Relaxed surfaces of ScZnPt6 (P4/mmm)

Miller indices refer to the conventional cell with roughly a = 3.9 Å, c = 7.9 Å. A slab's termination, or an adsorbate's site, needn't be the most stable one. Unless it was free, the lattice is the bulk crystal's, which may come from another functional.

A (112) slab (30 Pt, 5 Sc and 5 Zn atoms), relaxed in r2SCAN:
40
Lattice="5.5816 0 0 0 9.6149 0 0 0 24.0382" pbc="T T F"
Sc 0 6.357 7.436
Zn 2.791 1.539 7.451
Pt 1.425 3.916 7.459
Pt 4.157 3.916 7.459
Pt 2.791 6.336 7.47
Pt 0 1.531 7.555
Pt 1.395 8.81 7.58
Pt 4.186 8.81 7.58
Pt 0 4.736 9.722
Sc 2.791 4.739 9.685
Pt 1.396 2.294 9.77
Pt 4.186 2.294 9.77
Pt 1.387 7.167 9.773
Pt 4.195 7.167 9.773
Zn 0 9.535 9.764
Pt 2.791 9.534 9.834
Pt 1.39 0.708 12.032
Pt 4.191 0.708 12.032
Sc 0 3.135 12.019
Pt 2.791 3.135 12.019
Pt 1.39 5.561 12.006
Pt 4.191 5.561 12.006
Pt 0 7.942 12.019
Zn 2.791 7.942 12.019
Pt 2.791 6.35 14.204
Pt 0 1.533 14.316
Pt 1.396 3.975 14.269
Pt 4.186 3.975 14.269
Zn 0 6.349 14.274
Pt 1.387 8.717 14.265
Pt 4.195 8.717 14.265
Sc 2.791 1.53 14.353
Pt 0 4.738 16.483
Pt 1.395 7.074 16.459
Pt 4.186 7.074 16.459
Pt 1.425 2.353 16.579
Pt 4.157 2.353 16.579
Zn 2.791 4.73 16.587
Sc 0 9.527 16.603
Pt 2.791 9.548 16.568

A (001) slab (12 Pt, 2 Sc and 2 Zn atoms), relaxed in r2SCAN with the first 8 atoms held:
16
Lattice="3.9468 0 0 0 3.9468 0 0 0 28.6425" pbc="T T F"
Sc 0 0 11.364
Pt 1.973 1.973 11.364
Pt 1.973 0 13.364
Pt 0 1.973 13.364
Zn 0 0 15.279
Pt 1.973 1.973 15.279
Pt 1.973 0 17.194
Pt 0 1.973 17.194
Zn 0 0 7.434
Pt 1.973 1.973 7.499
Pt 1.973 0 9.382
Pt 0 1.973 9.382
Sc 0 0 19.212
Pt 1.973 1.973 19.188
Pt 1.973 0 21.12
Pt 0 1.973 21.12

A (113) slab (72 Pt, 12 Sc and 12 Zn atoms), relaxed in r2SCAN:
96
Lattice="5.5816 0 0 0 22.925 0 0 0 26.3367" pbc="T T F"
Zn 0 2.731 7.609
Pt 2.791 2.796 7.619
Pt 1.363 5.09 7.931
Pt 4.218 5.09 7.931
Pt 1.413 16.603 7.999
Pt 4.169 16.603 7.999
Pt 0 7.396 8.431
Sc 2.791 7.433 8.391
Sc 0 18.897 8.402
Pt 2.791 18.906 8.409
Pt 1.395 9.773 9.003
Pt 4.187 9.773 9.003
Pt 1.383 21.238 8.98
Pt 4.198 21.238 8.98
Zn 2.791 0.599 9.074
Pt 0 0.617 9.247
Zn 0 12.081 9.3
Pt 2.791 12.04 9.416
Pt 1.366 14.365 9.759
Pt 4.215 14.365 9.759
Pt 1.398 2.93 9.879
Pt 4.183 2.93 9.879
Sc 0 5.358 10.281
Pt 2.791 5.356 10.319
Pt 0 16.773 10.31
Sc 2.791 16.793 10.284
Pt 1.403 7.725 10.845
Pt 4.178 7.725 10.845
Pt 1.391 19.186 10.839
Pt 4.191 19.186 10.839
Zn 0 21.545 11.246
Zn 2.791 10.051 11.284
Pt 2.791 21.498 11.321
Pt 0 10.034 11.358
Pt 1.399 0.903 11.7
Pt 4.183 0.903 11.7
Pt 1.387 12.383 11.732
Pt 4.194 12.383 11.732
Pt 0 3.312 12.224
Sc 0 14.739 12.173
Pt 2.791 14.748 12.202
Sc 2.791 3.3 12.252
Pt 1.403 5.685 12.714
Pt 4.179 5.685 12.714
Pt 1.388 17.125 12.686
Pt 4.193 17.125 12.686
Zn 0 8.022 13.172
Pt 2.791 8.033 13.178
Pt 0 19.471 13.159
Zn 2.791 19.482 13.165
Pt 1.388 21.819 13.622
Pt 4.194 21.819 13.622
Pt 1.403 10.379 13.651
Pt 4.179 10.379 13.651
Sc 0 1.279 14.085
Pt 2.791 1.267 14.113
Pt 0 12.756 14.134
Sc 2.791 12.765 14.163
Pt 1.392 3.676 14.636
Pt 4.19 3.676 14.636
Pt 1.403 15.121 14.604
Pt 4.178 15.121 14.604
Pt 0 6.006 15.016
Pt 2.791 17.47 14.979
Zn 2.791 5.959 15.091
Zn 0 17.453 15.052
Pt 1.4 8.318 15.498
Pt 4.182 8.318 15.498
Pt 1.387 19.779 15.492
Pt 4.194 19.779 15.492
Pt 2.791 10.731 16.027
Pt 0 22.148 16.018
Sc 0 10.711 16.053
Sc 2.791 22.146 16.056
Pt 1.393 1.649 16.458
Pt 4.189 1.649 16.458
Pt 1.424 13.139 16.578
Pt 4.157 13.139 16.578
Pt 0 15.464 16.92
Zn 2.791 15.423 17.037
Pt 2.791 3.962 17.09
Zn 0 3.98 17.263
Pt 1.396 17.731 17.334
Pt 4.186 17.731 17.334
Pt 1.407 6.266 17.357
Pt 4.174 6.266 17.357
Pt 0 8.598 17.928
Sc 2.791 8.607 17.935
Sc 0 20.071 17.946
Pt 2.791 20.108 17.905
Pt 1.378 10.901 18.338
Pt 4.204 10.901 18.338
Pt 1.428 22.414 18.406
Pt 4.154 22.414 18.406
Pt 0 1.783 18.718
Zn 2.791 1.848 18.728

A (111) slab (48 Pt, 8 Sc and 8 Zn atoms), relaxed in r2SCAN:
64
Lattice="5.5816 0 0 0 16.6229 0 0 0 25.415" pbc="T T F"
Sc 0 16.499 7.582
Pt 2.791 16.478 7.64
Pt 1.372 5.791 8.174
Pt 4.209 5.791 8.174
Pt 1.425 14.217 8.185
Pt 4.157 14.217 8.185
Zn 0 3.583 8.657
Pt 2.791 3.563 8.799
Zn 2.791 11.985 8.778
Pt 0 12.029 8.896
Pt 1.377 1.415 9.37
Pt 4.205 1.415 9.37
Pt 1.392 9.824 9.47
Pt 4.189 9.824 9.47
Sc 0 7.396 9.913
Pt 2.791 7.459 9.889
Pt 0 15.692 10.134
Sc 2.791 15.673 10.149
Pt 1.397 5.012 10.707
Pt 4.185 5.012 10.707
Pt 1.393 13.351 10.854
Pt 4.189 13.351 10.854
Pt 0 2.719 11.377
Zn 2.791 2.692 11.382
Zn 0 11.062 11.424
Pt 2.791 11.079 11.492
Pt 1.394 8.746 11.977
Pt 4.187 8.746 11.977
Pt 1.379 0.468 12.13
Pt 4.202 0.468 12.13
Pt 0 6.428 12.618
Sc 2.791 6.444 12.58
Sc 0 14.742 12.835
Pt 2.791 14.758 12.797
Pt 1.412 4.096 13.285
Pt 4.17 4.096 13.285
Pt 1.397 12.44 13.439
Pt 4.185 12.44 13.439
Pt 0 10.107 13.923
Pt 2.791 1.844 14.038
Zn 0 1.871 14.033
Zn 2.791 10.124 13.991
Pt 1.398 7.835 14.561
Pt 4.184 7.835 14.561
Pt 1.394 16.174 14.708
Pt 4.188 16.174 14.708
Sc 0 5.513 15.266
Pt 2.791 5.494 15.281
Pt 0 13.727 15.526
Sc 2.791 13.79 15.502
Pt 1.398 11.362 15.945
Pt 4.183 11.362 15.945
Pt 1.414 3.148 16.045
Pt 4.168 3.148 16.045
Pt 2.791 9.157 16.519
Pt 0 1 16.616
Zn 0 9.201 16.637
Zn 2.791 0.98 16.758
Pt 1.366 6.969 17.23
Pt 4.215 6.969 17.23
Pt 1.419 15.395 17.241
Pt 4.163 15.395 17.241
Pt 0 4.708 17.775
Sc 2.791 4.687 17.833
